Relaxed structures: Fm-3m TbAs(100) on Fm-3m CaSe(100)

1 cell of TbAs(100) on 1 of CaSe(100), with [01-1] along [011]; the film is strained by +1.7% and +1.7% in the plane and −0.2% along its normal. The learned potential PET-MAD placed the film on the substrate, for up to three pairs of terminations. DFT then relaxed up to 6 Å on each side of the interface, with the rest of the substrate held and the rest of the film rigid, and the same atoms of each slab alone.

The interface (4 As, 7 Ca, 7 Se and 4 Tb atoms), relaxed in r2SCAN+rVV10:
22
Lattice="4.1864 0 0 0 4.1864 0 0 0 43.2" pbc="T T F"
Se 2.094 2.092 6.899
Ca 0.001 4.185 7.011
Ca 2.094 2.093 9.865
Se 4.185 4.186 9.906
Ca 0 0 12.844
Se 2.093 2.093 12.844
Se 0 0 15.804
Ca 2.093 2.093 15.804
Ca 0 0 18.764
Se 2.093 2.093 18.764
Se 0.001 0.003 21.71
Ca 2.094 2.096 21.717
Ca 0.003 0.003 24.672
Se 2.096 2.097 24.663
As 0.004 0.004 27.597
Tb 2.097 2.097 27.618
Tb 0.006 0.003 30.496
As 2.099 2.096 30.507
As 0.004 0.002 33.386
Tb 2.101 2.096 33.416
Tb 0.004 0.005 36.193
As 2.1 2.096 36.331

The strained slab of Fm-3m TbAs(100) alone (4 As and 4 Tb atoms), relaxed in r2SCAN+rVV10:
8
Lattice="4.1864 0 0 0 4.1864 0 0 0 22.4" pbc="T T F"
As 0.007 0 6.826
Tb 2.098 2.095 6.968
Tb 0.007 4.185 9.739
As 2.098 2.092 9.778
As 0.006 4.183 12.629
Tb 2.103 2.09 12.659
Tb 0.006 4.185 15.437
As 2.102 2.091 15.574
